Relaxed surfaces of Fe3Sn7 (Im-3m)

Miller indices refer to the conventional cell with roughly a = 9.3 Å. A slab's termination, or an adsorbate's site, needn't be the most stable one. Unless it was free, the lattice is the bulk crystal's, which may come from another functional.

A (100) slab with FeSn17 beyond the crystal's formula (Fe34Sn94, net moment 25 μB), relaxed in r2SCAN:
128
Lattice="13.3644 0 0 0 13.3644 0 0 0 30.0639" pbc="T T F"
Sn 6.682 1.874 7.024
Sn 4.675 13.08 7.419
Sn 8.689 13.08 7.419
Sn 3.851 10.085 7.845
Sn 9.513 10.085 7.845
Sn 3.042 3.724 7.982
Sn 10.322 3.724 7.982
Sn 0 2.538 8.482
Sn 6.682 8.793 8.492
Sn 4.234 6.669 8.716
Sn 9.131 6.669 8.716
Sn 6.682 4.423 8.847
Sn 2.095 0.184 8.864
Sn 11.27 0.184 8.864
Sn 0 10.862 8.893
Fe 6.682 0.062 9.313
Sn 4.944 1.777 10.018
Sn 8.42 1.777 10.018
Sn 1.659 8.347 10.18
Sn 11.705 8.347 10.18
Fe 2.452 10.93 10.249
Fe 10.912 10.93 10.249
Sn 4.993 11.705 10.276
Sn 8.371 11.705 10.276
Fe 2.453 2.557 10.438
Fe 10.912 2.557 10.438
Fe 4.245 4.299 10.438
Fe 9.119 4.299 10.438
Sn 1.657 5.094 10.379
Sn 11.708 5.094 10.379
Fe 4.212 9.159 10.398
Fe 9.153 9.159 10.398
Sn 6.682 8.969 11.542
Sn 0 2.343 11.604
Fe 0 6.733 11.571
Sn 4.537 6.763 11.773
Sn 8.827 6.763 11.773
Sn 0 11.294 11.839
Fe 6.682 13.347 11.752
Sn 2.161 0.121 11.865
Sn 11.203 0.121 11.865
Sn 6.682 4.563 11.875
Sn 3.403 3.357 12.75
Sn 9.961 3.357 12.75
Sn 3.23 10.018 12.665
Sn 10.135 10.018 12.665
Sn 0 8.813 13.35
Sn 6.682 2.145 13.464
Sn 2.182 6.622 13.495
Sn 11.182 6.622 13.495
Sn 4.511 13.279 13.524
Sn 8.854 13.279 13.524
Sn 6.682 11.003 13.608
Sn 0 4.377 13.682
Fe 0 13.346 13.747
Fe 6.682 6.653 13.751
Sn 1.684 1.695 14.987
Sn 11.681 1.695 14.987
Sn 4.994 8.358 14.959
Sn 8.37 8.358 14.959
Fe 2.414 9.082 15.001
Fe 10.95 9.082 15.001
Fe 4.233 10.906 14.985
Fe 9.131 10.906 14.985
Fe 4.233 2.458 15.079
Fe 9.131 2.458 15.079
Fe 2.414 4.282 15.062
Fe 10.95 4.282 15.062
Sn 4.994 5.007 15.105
Sn 8.37 5.007 15.105
Sn 1.684 11.67 15.077
Sn 11.681 11.67 15.077
Fe 0 0.018 16.317
Fe 6.682 6.711 16.313
Sn 0 8.988 16.382
Sn 4.511 0.086 16.54
Sn 8.854 0.086 16.54
Sn 6.682 2.362 16.456
Sn 2.182 6.743 16.569
Sn 11.182 6.743 16.569
Sn 6.682 11.22 16.6
Sn 0 4.552 16.714
Sn 3.403 10.007 17.314
Sn 9.961 10.007 17.314
Sn 3.23 3.346 17.398
Sn 10.135 3.346 17.398
Sn 0 2.07 18.225
Sn 6.682 8.802 18.189
Sn 2.161 13.243 18.199
Sn 11.203 13.243 18.199
Fe 6.682 0.017 18.312
Sn 4.537 6.602 18.291
Sn 8.827 6.602 18.291
Sn 6.682 4.395 18.521
Fe 0 6.631 18.493
Sn 0 11.022 18.46
Fe 4.245 9.066 19.626
Fe 9.119 9.066 19.626
Fe 2.453 10.808 19.625
Fe 10.912 10.808 19.625
Fe 4.212 4.206 19.666
Fe 9.153 4.206 19.666
Sn 1.657 8.271 19.685
Sn 11.708 8.271 19.685
Sn 4.993 1.659 19.788
Sn 8.371 1.659 19.788
Fe 2.452 2.435 19.814
Fe 10.912 2.435 19.814
Sn 1.659 5.017 19.884
Sn 11.705 5.017 19.884
Sn 4.944 11.587 20.046
Sn 8.42 11.587 20.046
Fe 6.682 13.302 20.751
Sn 0 2.502 21.171
Sn 6.682 8.942 21.217
Sn 2.095 13.181 21.2
Sn 11.27 13.181 21.2
Sn 4.234 6.696 21.348
Sn 9.131 6.696 21.348
Sn 6.682 4.571 21.571
Sn 0 10.826 21.582
Sn 3.042 9.64 22.082
Sn 10.322 9.64 22.082
Sn 3.851 3.279 22.219
Sn 9.513 3.279 22.219
Sn 4.675 0.285 22.645
Sn 8.689 0.285 22.645
Sn 6.682 11.491 23.04

A (100) slab with FeSn27 beyond the crystal's formula (Fe34Sn104, net moment 24.2 μB), relaxed in r2SCAN:
138
Lattice="9.4501 0 0 0 18.9001 0 0 0 30.0639" pbc="T T F"
Sn 3.267 3.264 7.056
Sn 6.183 3.264 7.056
Sn 3.267 6.187 7.056
Sn 6.183 6.187 7.056
Sn 3.242 12.695 7.154
Sn 6.208 12.695 7.154
Sn 3.242 15.656 7.154
Sn 6.208 15.656 7.154
Sn 0 4.725 7.936
Sn 4.725 9.52 7.943
Sn 0 14.175 7.939
Sn 4.725 18.83 7.943
Sn 1.576 1.604 8.821
Sn 7.874 1.604 8.821
Sn 1.576 7.846 8.821
Sn 7.874 7.846 8.821
Sn 1.57 10.99 8.847
Sn 7.881 10.99 8.847
Sn 1.57 17.36 8.847
Sn 7.881 17.36 8.847
Fe 4.725 4.725 9.148
Sn 4.725 2.333 10.133
Sn 2.345 4.725 10.138
Sn 7.105 4.725 10.138
Sn 4.725 7.117 10.133
Sn 4.725 11.947 10.064
Sn 2.477 14.175 10.053
Sn 6.973 14.175 10.053
Sn 4.725 16.403 10.064
Fe 0 3.472 10.389
Fe 0 5.978 10.389
Fe 3.476 9.458 10.37
Fe 5.974 9.458 10.37
Fe 0 12.929 10.351
Fe 0 15.421 10.351
Fe 3.476 18.892 10.37
Fe 5.974 18.892 10.37
Fe 4.725 4.725 11.645
Fe 4.725 14.175 11.687
Sn 1.544 1.539 11.837
Sn 7.906 1.539 11.837
Sn 1.544 7.911 11.837
Sn 7.906 7.911 11.837
Sn 1.534 10.987 11.849
Sn 7.916 10.987 11.849
Sn 1.534 17.363 11.849
Sn 7.916 17.363 11.849
Sn 0 4.725 12.717
Sn 4.725 9.496 12.7
Sn 0 14.175 12.686
Sn 4.725 18.854 12.7
Sn 3.179 3.176 13.53
Sn 6.271 3.176 13.53
Sn 3.179 6.274 13.53
Sn 6.271 6.274 13.53
Sn 3.183 12.635 13.506
Sn 6.267 12.635 13.506
Sn 3.183 15.715 13.506
Sn 6.267 15.715 13.506
Fe 0 -0.002 13.737
Fe 0 9.452 13.737
Sn 2.376 0 15.032
Sn 7.074 0 15.032
Fe 4.725 1.275 15.021
Sn 0 2.376 15.034
Fe 1.276 4.725 15.042
Fe 8.174 4.725 15.042
Sn 0 7.074 15.034
Fe 4.725 8.175 15.021
Sn 2.376 9.45 15.032
Sn 7.074 9.45 15.032
Fe 4.725 10.726 15.043
Sn 0 11.826 15.03
Fe 1.276 14.175 15.022
Fe 8.174 14.175 15.022
Sn 0 16.524 15.03
Fe 4.725 17.625 15.043
Fe 0 0.002 16.327
Fe 0 9.448 16.327
Sn 3.179 12.627 16.533
Sn 6.271 12.627 16.533
Sn 3.179 15.724 16.533
Sn 6.271 15.724 16.533
Sn 3.183 3.185 16.558
Sn 6.267 3.185 16.558
Sn 3.183 6.265 16.558
Sn 6.267 6.265 16.558
Sn 0 14.175 17.347
Sn 4.725 0.046 17.364
Sn 0 4.725 17.378
Sn 4.725 9.404 17.364
Sn 1.534 1.537 18.214
Sn 7.916 1.537 18.214
Sn 1.534 7.913 18.214
Sn 7.916 7.913 18.214
Sn 1.544 10.99 18.226
Sn 7.906 10.99 18.226
Sn 1.544 17.361 18.226
Sn 7.906 17.361 18.226
Fe 4.725 4.725 18.377
Fe 4.725 14.175 18.419
Fe 3.476 0.008 19.694
Fe 5.974 0.008 19.694
Fe 0 3.479 19.713
Fe 0 5.971 19.713
Fe 3.476 9.442 19.694
Fe 5.974 9.442 19.694
Fe 0 12.922 19.674
Fe 0 15.428 19.674
Sn 4.725 11.783 19.931
Sn 2.345 14.175 19.926
Sn 7.105 14.175 19.926
Sn 4.725 16.567 19.931
Sn 4.725 2.497 20
Sn 2.477 4.725 20.011
Sn 6.973 4.725 20.011
Sn 4.725 6.953 20
Fe 4.725 14.175 20.915
Sn 1.57 1.54 21.217
Sn 7.881 1.54 21.217
Sn 1.57 7.91 21.217
Sn 7.881 7.91 21.217
Sn 1.576 11.054 21.243
Sn 7.874 11.054 21.243
Sn 1.576 17.296 21.243
Sn 7.874 17.296 21.243
Sn 4.725 0.07 22.121
Sn 0 4.725 22.125
Sn 4.725 9.38 22.121
Sn 0 14.175 22.128
Sn 3.242 3.245 22.91
Sn 6.208 3.245 22.91
Sn 3.242 6.206 22.91
Sn 6.208 6.206 22.91
Sn 3.267 12.714 23.008
Sn 6.183 12.714 23.008
Sn 3.267 15.637 23.008
Sn 6.183 15.637 23.008

A (100) slab with FeSn25 beyond the crystal's formula (Fe34Sn102, net moment 24.7 μB), relaxed in r2SCAN:
136
Lattice="9.4501 0 0 0 18.9001 0 0 0 30.0639" pbc="T T F"
Sn 6.541 3.76 7.009
Sn 2.981 5.812 7.043
Sn 2.981 13.088 7.043
Sn 6.541 15.14 7.009
Sn 3.696 2.922 7.156
Sn 5.857 6.607 7.226
Sn 5.857 12.293 7.226
Sn 3.696 15.978 7.156
Sn 4.73 0 7.928
Sn 0.048 4.761 7.94
Sn 0.048 14.139 7.94
Sn 1.474 1.564 8.735
Sn 1.474 17.337 8.735
Sn 7.775 1.689 8.815
Sn 1.685 7.843 8.825
Sn 1.685 11.057 8.825
Sn 7.775 17.211 8.815
Sn 8.044 7.908 8.86
Sn 8.044 10.992 8.86
Fe 4.739 4.732 9.151
Fe 4.739 14.168 9.151
Sn 4.67 7.233 10.031
Sn 4.67 11.667 10.031
Sn 7.114 4.728 10.149
Sn 7.114 14.172 10.149
Sn 4.711 2.353 10.177
Sn 2.367 4.797 10.169
Sn 2.367 14.103 10.169
Sn 4.711 16.547 10.177
Fe 6.026 0 10.337
Fe 3.507 0 10.404
Fe 0.034 3.5 10.383
Fe 9.439 6.007 10.389
Fe 9.439 12.893 10.389
Fe 0.034 15.4 10.383
Fe 3.192 9.45 10.463
Fe 4.724 4.756 11.636
Fe 4.724 14.144 11.636
Sn 1.592 1.545 11.763
Sn 7.969 1.552 11.837
Sn 7.969 17.348 11.837
Sn 1.592 17.355 11.763
Sn 1.476 7.901 11.889
Sn 7.884 7.967 11.864
Sn 7.884 10.933 11.864
Sn 1.476 10.999 11.889
Sn 4.781 9.45 12.621
Sn 4.783 0 12.719
Sn 9.419 4.719 12.713
Sn 9.419 14.181 12.713
Sn 3.147 3.18 13.54
Sn 6.241 3.16 13.491
Sn 6.218 6.274 13.463
Sn 6.218 12.627 13.463
Sn 3.147 15.72 13.54
Sn 6.241 15.741 13.491
Sn 3.146 6.284 13.56
Sn 3.146 12.616 13.56
Fe 0.007 0 13.735
Fe 9.416 9.45 13.759
Sn 2.385 0 14.995
Fe 4.725 1.296 15.032
Sn 0 2.382 15.032
Fe 1.281 4.737 15.033
Fe 8.169 4.737 15.031
Sn 0 7.086 15.032
Fe 4.725 8.187 15.032
Sn 2.384 9.45 14.964
Fe 4.725 10.713 15.032
Sn 0 11.814 15.032
Fe 1.281 14.163 15.033
Fe 8.169 14.163 15.031
Sn 0 16.518 15.032
Fe 4.725 17.604 15.032
Sn 7.065 0 15.069
Sn 7.066 9.45 15.1
Fe 9.443 0 16.329
Fe 0.034 9.45 16.305
Sn 6.303 3.18 16.524
Sn 6.304 6.284 16.504
Sn 6.304 12.616 16.504
Sn 6.303 15.72 16.524
Sn 3.209 3.16 16.573
Sn 3.232 6.274 16.601
Sn 3.232 12.627 16.601
Sn 3.209 15.741 16.573
Sn 4.667 0 17.345
Sn 0.031 4.719 17.351
Sn 4.669 9.45 17.443
Sn 0.031 14.181 17.351
Sn 1.481 1.552 18.227
Sn 7.974 7.901 18.175
Sn 1.566 7.967 18.2
Sn 1.566 10.933 18.2
Sn 7.974 10.999 18.175
Sn 1.481 17.348 18.227
Sn 7.858 1.545 18.301
Sn 7.858 17.355 18.301
Fe 4.726 4.756 18.428
Fe 4.726 14.144 18.428
Fe 6.258 9.45 19.601
Fe 3.424 0 19.726
Fe 5.943 0 19.66
Fe 9.416 3.5 19.681
Fe 0.011 6.007 19.674
Fe 0.011 12.893 19.674
Fe 9.416 15.4 19.681
Sn 4.739 2.353 19.887
Sn 2.336 4.728 19.915
Sn 7.083 4.797 19.895
Sn 7.083 14.103 19.895
Sn 2.336 14.172 19.915
Sn 4.739 16.547 19.887
Sn 4.78 7.233 20.033
Sn 4.78 11.667 20.033
Fe 4.711 4.732 20.913
Fe 4.711 14.168 20.913
Sn 1.675 1.689 21.249
Sn 7.765 7.843 21.239
Sn 1.407 7.908 21.204
Sn 1.407 10.992 21.204
Sn 7.765 11.057 21.239
Sn 1.675 17.211 21.249
Sn 7.976 1.564 21.329
Sn 7.976 17.337 21.329
Sn 4.72 0 22.136
Sn 9.402 4.761 22.124
Sn 9.402 14.139 22.124
Sn 3.593 6.607 22.838
Sn 3.593 12.293 22.838
Sn 5.754 2.922 22.908
Sn 5.754 15.978 22.908
Sn 6.469 5.812 23.021
Sn 6.469 13.088 23.021
Sn 2.909 3.76 23.055
Sn 2.909 15.14 23.055

A (100) slab with O added as an adsorbate (Fe12OSn28, net moment 0.5 μB), relaxed in RPBE with the first 26 atoms held:
41
Lattice="9.3972 0 0 0 9.3972 0 0 0 23.6758" pbc="T T F"
Sn 4.699 0 5.82
Sn 3.103 3.037 6.514
Sn 6.294 3.037 6.514
Sn 3.103 6.36 6.514
Sn 6.294 6.36 6.514
Sn 0 2.53 7.494
Sn 0 6.867 7.494
Fe 0 0 7.615
Sn 2.404 0 8.127
Sn 6.993 0 8.127
Fe 1.316 4.699 8.183
Fe 8.081 4.699 8.183
Fe 4.699 1.253 8.349
Fe 4.699 8.145 8.349
Sn 3.111 3.126 9.571
Sn 6.286 3.126 9.571
Sn 3.111 6.271 9.571
Sn 6.286 6.271 9.571
Fe 0 0 9.894
Sn 0 4.699 10.448
Sn 4.699 0 10.728
Fe 4.699 4.699 11.283
Sn 1.587 1.573 11.605
Sn 7.81 1.573 11.605
Sn 1.587 7.824 11.605
Sn 7.81 7.824 11.605
Sn 2.352 4.731 12.827
Sn 7.045 4.731 12.827
Fe 0 5.927 12.83
Fe 0 3.458 12.869
Fe 3.344 9.389 12.992
Fe 6.054 9.389 12.992
Sn 4.699 7.242 13.675
Sn 4.699 2.032 13.791
Fe 4.699 4.677 13.814
Sn 1.554 1.57 14.663
Sn 7.843 1.57 14.663
Sn 1.606 7.663 14.67
Sn 7.791 7.663 14.67
O 4.699 3.535 15.206
Sn 0 4.639 15.323
